Relaxed crystal structures

Li5NiOF5 (P4/mmm), relaxed in r2SCAN:
{"group": "P4/mmm", "cell": {"a": 2.864, "c": 12.13}, "sites": [["Li", "1a", 0, 0, 0], ["Li", "2g", 0, 0, 0.3304], ["Li", "2h", 0.5, 0.5, 0.1621], ["Ni", "1d", 0.5, 0.5, 0.5], ["O", "1b", 0, 0, 0.5], ["F", "1c", 0.5, 0.5, 0], ["F", "2g", 0, 0, 0.1632], ["F", "2h", 0.5, 0.5, 0.3245]]}

CsNiO2 (Cmcm), relaxed in r2SCAN:
{"group": "Cmcm", "cell": {"a": 6.485, "b": 10.17, "c": 5.127}, "sites": [["Ni", "4a", 0, 0, 0], ["Cs", "4c", 0, 0.3376, 0.25], ["O", "8g", 0.1848, 0.04, 0.25]]}

Cs4NiO2Br3 (P-1), relaxed in r2SCAN:
{"group": "P-1", "cell": {"a": 12.427, "b": 12.588, "c": 5.254, "alpha": 91.52, "beta": 88.1, "gamma": 114.68}, "sites": [["Ni", "1a", 0, 0, 0], ["Ni", "1b", 0, 0, 0.5], ["O", "2i", 0.9767, 0.0867, 0.2663], ["O", "2i", 0.0696, 0.9524, 0.2326], ["Cs", "2i", 0.2507, 0.2258, 0.2401], ["Cs", "2i", 0.7227, 0.0525, 0.2312], ["Cs", "2i", 0.9887, 0.6903, 0.2737], ["Cs", "2i", 0.378, 0.6409, 0.2483], ["Br", "2i", 0.4715, 0.1321, 0.2615], ["Br", "2i", 0.845, 0.3642, 0.2426], ["Br", "2i", 0.6605, 0.5805, 0.2549]]}

Rb4NiO2I3 (P-1), relaxed in r2SCAN:
{"group": "P-1", "cell": {"a": 12.493, "b": 12.67, "c": 5.289, "alpha": 92.86, "beta": 86.25, "gamma": 115.03}, "sites": [["Ni", "1a", 0, 0, 0], ["Ni", "1b", 0, 0, 0.5], ["O", "2i", 0.9736, 0.0835, 0.2734], ["O", "2i", 0.0672, 0.9513, 0.2245], ["Rb", "2i", 0.2363, 0.2117, 0.2383], ["Rb", "2i", 0.7345, 0.0538, 0.2133], ["Rb", "2i", 0.9937, 0.7049, 0.2929], ["Rb", "2i", 0.3789, 0.6416, 0.2445], ["I", "2i", 0.4659, 0.1287, 0.27], ["I", "2i", 0.8497, 0.365, 0.241], ["I", "2i", 0.6663, 0.591, 0.2531]]}

Li2NiO2 (Immm), relaxed in r2SCAN:
{"group": "Immm", "cell": {"a": 3.765, "b": 2.763, "c": 8.845}, "sites": [["Ni", "2a", 0, 0, 0], ["O", "4j", 0, 0.5, 0.1426], ["Li", "4i", 0, 0, 0.3025]]}
